Relaxed structures from a DFT study of these cases:
- P in place of one Ru atom 1.3 Å below the Al-terminated RuAl(100) surface
- P in place of one Ru atom 4.3 Å below the Al-terminated RuAl(100) surface

They can include metastable forms, forms that only their symmetry keeps from distorting, and reference structures, such as a clean host or a free molecule. Many lattices were held, and may come from another functional. Learned potentials proposed many of the starting structures, and made any amorphous part.

A slab (40 Al, 1 P and 31 Ru atoms), relaxed in rev-vdW-DF2 with the first 24 atoms held:
72
Lattice="8.4615 0 0 0 8.4615 0 0 0 25.5" pbc="T T F"
Al 0 0 5.5
Al 4.231 0 5.5
Al 2.115 2.115 5.5
Al 6.346 2.115 5.5
Al 0 4.231 5.5
Al 4.231 4.231 5.5
Al 2.115 6.346 5.5
Al 6.346 6.346 5.5
Ru 2.115 0 6.996
Ru 6.346 0 6.996
Ru 0 2.115 6.996
Ru 4.231 2.115 6.996
Ru 2.115 4.231 6.996
Ru 6.346 4.231 6.996
Ru 0 6.346 6.996
Ru 4.231 6.346 6.996
Al 0 0 8.492
Al 4.231 0 8.492
Al 2.115 2.115 8.492
Al 6.346 2.115 8.492
Al 0 4.231 8.492
Al 4.231 4.231 8.492
Al 2.115 6.346 8.492
Al 6.346 6.346 8.492
Ru 2.115 0.007 9.998
Ru 0.001 2.112 9.987
Ru 4.229 2.112 9.987
Ru 2.115 4.236 9.99
Ru 6.346 4.229 9.976
Ru 0 6.346 9.991
Ru 4.23 6.346 9.991
Ru 6.346 8.458 9.99
Al 2.115 2.106 11.475
Al 6.346 2.131 11.467
Al 4.259 4.223 11.471
Al 8.433 4.223 11.471
Al 6.346 6.315 11.48
Al 2.115 6.405 11.473
Al 0.029 8.453 11.478
Al 4.201 8.454 11.478
Ru 2.115 4.29 12.885
Ru 6.346 8.451 12.904
Ru 4.237 2.098 12.98
Ru 8.454 2.098 12.98
Ru 6.346 4.212 13.001
Ru 0.007 6.333 12.991
Ru 4.223 6.333 12.99
Ru 2.115 0.044 13.145
Al 2.115 2.376 14.325
Al 6.346 2.06 14.446
Al 0.015 4.203 14.439
Al 4.214 4.203 14.439
Al 2.115 6.278 14.441
Al 6.346 6.329 14.437
Al 4.38 8.405 14.404
Al 8.311 8.405 14.404
P 2.114 0.349 15.604
Ru 0.122 1.994 16.006
Ru 4.107 1.994 16.006
Ru 6.345 4.123 16.009
Ru 4.248 6.296 16.028
Ru 8.442 6.296 16.028
Ru 2.114 4.248 16.07
Ru 6.346 8.407 16.074
Al 6.345 2.048 17.255
Al 4.242 4.166 17.277
Al 8.448 4.165 17.277
Al 6.345 6.258 17.3
Al 2.115 6.504 17.258
Al 0.063 8.384 17.35
Al 4.166 8.384 17.349
Al 2.115 2.181 17.493

A slab (40 Al, 1 P and 31 Ru atoms), relaxed in rev-vdW-DF2 with the first 24 atoms held:
72
Lattice="8.4615 0 0 0 8.4615 0 0 0 25.5" pbc="T T F"
Al 0 0 5.5
Al 4.231 0 5.5
Al 2.115 2.115 5.5
Al 6.346 2.115 5.5
Al 0 4.231 5.5
Al 4.231 4.231 5.5
Al 2.115 6.346 5.5
Al 6.346 6.346 5.5
Ru 2.115 0 6.996
Ru 6.346 0 6.996
Ru 0 2.115 6.996
Ru 4.231 2.115 6.996
Ru 2.115 4.231 6.996
Ru 6.346 4.231 6.996
Ru 0 6.346 6.996
Ru 4.231 6.346 6.996
Al 0 0 8.492
Al 4.231 0 8.492
Al 2.115 2.115 8.492
Al 6.346 2.115 8.492
Al 0 4.231 8.492
Al 4.231 4.231 8.492
Al 2.115 6.346 8.492
Al 6.346 6.346 8.492
Ru 2.116 0 9.98
Ru 6.346 0 9.985
Ru 4.233 2.117 9.984
Ru 8.46 2.117 9.984
Ru 2.115 4.231 9.985
Ru 6.346 4.231 9.984
Ru 4.233 6.344 9.984
Ru 8.46 6.344 9.984
Al 4.238 0 11.463
Al 8.455 0 11.463
Al 2.115 2.122 11.463
Al 6.346 2.128 11.482
Al 4.243 4.231 11.482
Al 8.449 4.231 11.482
Al 2.115 6.34 11.463
Al 6.346 6.334 11.482
Ru 6.346 0 12.945
Ru 2.115 4.231 12.945
Ru 2.115 0 12.956
Ru 0.019 2.096 12.971
Ru 4.211 2.096 12.971
Ru 6.346 4.231 12.995
Ru 0.019 6.366 12.971
Ru 4.211 6.366 12.971
Al 6.346 2.09 14.427
Al 0.026 4.231 14.427
Al 4.205 4.231 14.427
Al 6.346 6.372 14.427
Al 4.248 0 14.459
Al 8.444 0 14.459
Al 2.115 2.133 14.459
Al 2.115 6.329 14.459
Ru -0.001 2.116 15.95
Ru 0 6.346 15.95
Ru 4.232 6.346 15.95
Ru 4.231 2.116 15.95
Ru 6.346 4.231 16.01
Ru 6.346 0 16.063
Ru 2.115 4.231 16.063
Al 0.157 0 17.235
Al 4.073 0 17.235
Al 2.115 1.959 17.235
Al 2.116 6.504 17.235
Al 6.346 2.107 17.266
Al 0.009 4.231 17.266
Al 4.222 4.231 17.266
Al 6.347 6.355 17.266
P 2.115 0 18.763

A slab (40 Al, 1 P and 31 Ru atoms), relaxed in rev-vdW-DF2 with the first 24 atoms held:
72
Lattice="8.4615 0 0 0 8.4615 0 0 0 25.5" pbc="T T F"
Al 0 0 5.5
Al 4.231 0 5.5
Al 2.115 2.115 5.5
Al 6.346 2.115 5.5
Al 0 4.231 5.5
Al 4.231 4.231 5.5
Al 2.115 6.346 5.5
Al 6.346 6.346 5.5
Ru 2.115 0 6.996
Ru 6.346 0 6.996
Ru 0 2.115 6.996
Ru 4.231 2.115 6.996
Ru 2.115 4.231 6.996
Ru 6.346 4.231 6.996
Ru 0 6.346 6.996
Ru 4.231 6.346 6.996
Al 0 0 8.492
Al 4.231 0 8.492
Al 2.115 2.115 8.492
Al 6.346 2.115 8.492
Al 0 4.231 8.492
Al 4.231 4.231 8.492
Al 2.115 6.346 8.492
Al 6.346 6.346 8.492
Ru 0 2.114 9.929
Ru 4.231 6.347 9.929
Ru 4.231 2.116 9.994
Ru 2.113 4.233 10.001
Ru 6.348 4.234 10.002
Ru 2.113 8.46 10.002
Ru 6.348 8.459 10.003
Ru 0.001 6.345 10.134
Al -0.001 0.151 11.417
Al 8.461 4.076 11.414
Al 2.269 6.348 11.415
Al 6.195 6.347 11.417
Al 4.23 0.002 11.497
Al 2.116 2.116 11.498
Al 6.344 2.116 11.498
Al 4.23 4.231 11.498
P 0.006 6.337 12.634
Ru 4.23 2.118 12.996
Ru 8.46 2.116 13.029
Ru 2.046 4.3 12.988
Ru 6.412 4.299 12.988
Ru 4.231 6.348 13.029
Ru 2.049 8.397 12.989
Ru 6.41 8.398 12.989
Al 4.229 0.006 14.475
Al 8.46 0.023 14.547
Al 2.118 2.117 14.474
Al 6.34 2.117 14.475
Al 4.229 4.228 14.474
Al 8.46 4.209 14.548
Al 2.137 6.348 14.548
Al 6.324 6.348 14.548
Ru 4.229 2.117 16.041
Ru 2.102 4.244 16.042
Ru 6.357 4.244 16.042
Ru 2.102 8.451 16.042
Ru 6.357 8.451 16.042
Ru 8.46 2.117 16.077
Ru 4.23 6.348 16.077
Ru 8.459 6.348 16.181
Al 4.23 0.01 17.297
Al 2.122 2.117 17.297
Al 6.336 2.117 17.297
Al 4.23 4.224 17.297
Al 8.46 0.031 17.352
Al 8.46 4.203 17.351
Al 2.144 6.348 17.35
Al 6.315 6.348 17.352
